Relaxed surfaces of NOFSr2Ca (Imm2)

Miller indices refer to the conventional cell with roughly a = 3.6 Å, b = 5.2 Å, c = 10.8 Å. A slab's termination, or an adsorbate's site, needn't be the most stable one. Unless it was free, the lattice is the bulk crystal's, which may come from another functional.

A (010) slab (5 Ca, 5 F, 5 N, 5 O and 10 Sr atoms), relaxed in r2SCAN:
30
Lattice="3.5939 0 0 0 10.8888 0 0 0 25.7823" pbc="T T F"
Sr 1.797 1.711 7.658
F 0 3.821 7.731
Ca 1.797 9.272 7.665
N 0 0.016 7.827
Sr 1.797 5.773 7.786
O 0 7.447 7.831
O 1.797 2.07 10.245
Ca 0 3.824 10.226
N 1.797 5.49 10.245
Sr 0 0.264 10.302
Sr 0 7.307 10.331
F 1.797 9.213 10.379
N 0 0.053 12.891
Sr 1.797 1.837 12.891
F 0 3.784 12.891
Sr 1.797 5.695 12.891
O 0 7.47 12.891
Ca 1.797 9.304 12.891
F 1.797 9.213 15.403
Sr 0 0.264 15.48
O 1.797 2.07 15.538
N 1.797 5.49 15.537
Sr 0 7.307 15.451
Ca 0 3.824 15.556
N 0 0.016 17.955
Sr 1.797 5.773 17.996
O 0 7.447 17.952
Sr 1.797 1.711 18.124
F 0 3.821 18.052
Ca 1.797 9.272 18.117

A (103) slab (5 Ca, 5 F, 5 N, 5 O and 10 Sr atoms), relaxed in r2SCAN with the first 6 atoms held:
30
Lattice="5.1911 0 0 -2.5956 7.6618 0 0 0 25.7983" pbc="T T F"
Sr 2.596 2.489 12.808
Ca 0 5.086 12.85
O 0 7.62 12.831
F 2.596 5.136 12.899
Sr 0 0.12 12.991
N 0 2.66 12.977
Sr 2.596 7.546 7.595
O 2.596 4.958 7.834
Sr 0 5.206 7.819
N 2.596 0.118 7.93
F 0 2.509 7.853
Ca 2.596 2.444 7.998
F 0 0.003 10.28
O 2.596 2.481 10.28
Sr 2.596 5.06 10.267
Ca 0 7.585 10.306
Sr 0 2.658 10.449
N 0 5.189 10.393
Ca 0 2.586 15.428
O 0 5.078 15.379
Sr 0 7.587 15.367
N 0 0.132 15.489
F 2.596 2.589 15.548
Sr 2.596 5.212 15.533
Ca 0 0.068 17.787
F 2.596 0.136 17.933
O 0 2.525 17.858
Sr 0 5.082 18.045
N 2.596 5.236 17.958
Sr 2.596 2.744 18.158
